Relaxed surfaces of PtCu3 (Pm-3m)

Miller indices refer to the conventional cell with roughly a = 3.7 Å. A slab's termination, or an adsorbate's site, needn't be the most stable one. Unless it was free, the lattice is the bulk crystal's, which may come from another functional.

A (111) slab with CO added as an adsorbate (CCu12OPt4), relaxed in r2SCAN with the first 8 atoms held:
18
Lattice="5.2103 0 0 2.6052 4.5123 0 0 0 20.6013" pbc="T T F"
Cu 1.277 0.737 5.881
Cu 3.933 0.737 5.881
Cu 2.605 3.038 5.881
Pt 5.21 3.008 5.91
Pt 2.605 1.504 7.985
Cu 5.21 1.496 7.996
Cu 3.901 3.764 7.996
Cu 6.52 3.764 7.996
Cu 3.925 2.264 10.119
Cu 6.496 2.264 10.119
Pt 2.605 4.511 10.12
Cu 5.21 4.49 10.12
Cu 1.328 0.762 12.198
Cu 3.884 0.762 12.198
Cu 2.606 2.978 12.198
Pt 5.211 3.004 12.361
C 5.216 2.984 14.222
O 5.22 2.969 15.366
